Relaxed crystal structures

TbBiF6 (Fm-3m), relaxed in r2SCAN:
{"group": "Fm-3m", "cell": {"a": 8.916}, "sites": [["Tb", "4a", 0, 0, 0], ["Bi", "4b", 0.5, 0.5, 0.5], ["F", "24e", 0.2457, 0, 0]]}

Cs2LiBiF6 (Fm-3m), relaxed in r2SCAN:
{"group": "Fm-3m", "cell": {"a": 8.906}, "sites": [["Bi", "4a", 0, 0, 0], ["Li", "4b", 0.5, 0.5, 0.5], ["Cs", "8c", 0.25, 0.25, 0.25], ["F", "24e", 0.256, 0, 0]]}

Cs2TlBiF6 (Fm-3m), relaxed in r2SCAN:
{"group": "Fm-3m", "cell": {"a": 9.795}, "sites": [["Bi", "4a", 0, 0, 0], ["Tl", "4b", 0.5, 0.5, 0.5], ["Cs", "8c", 0.25, 0.25, 0.25], ["F", "24e", 0.2303, 0, 0]]}

LiTl2BiF6 (Fm-3m), relaxed in r2SCAN:
{"group": "Fm-3m", "cell": {"a": 8.647}, "sites": [["Bi", "4a", 0, 0, 0], ["Li", "4b", 0.5, 0.5, 0.5], ["Tl", "8c", 0.25, 0.25, 0.25], ["F", "24e", 0.2616, 0, 0]]}

CsBi2F7 (Fm-3m), relaxed in r2SCAN:
{"group": "Fm-3m", "cell": {"a": 9.09}, "sites": [["Cs", "4a", 0, 0, 0], ["F", "4b", 0.5, 0.5, 0.5], ["Bi", "8c", 0.25, 0.25, 0.25], ["F", "24d", 0, 0.25, 0.25]]}
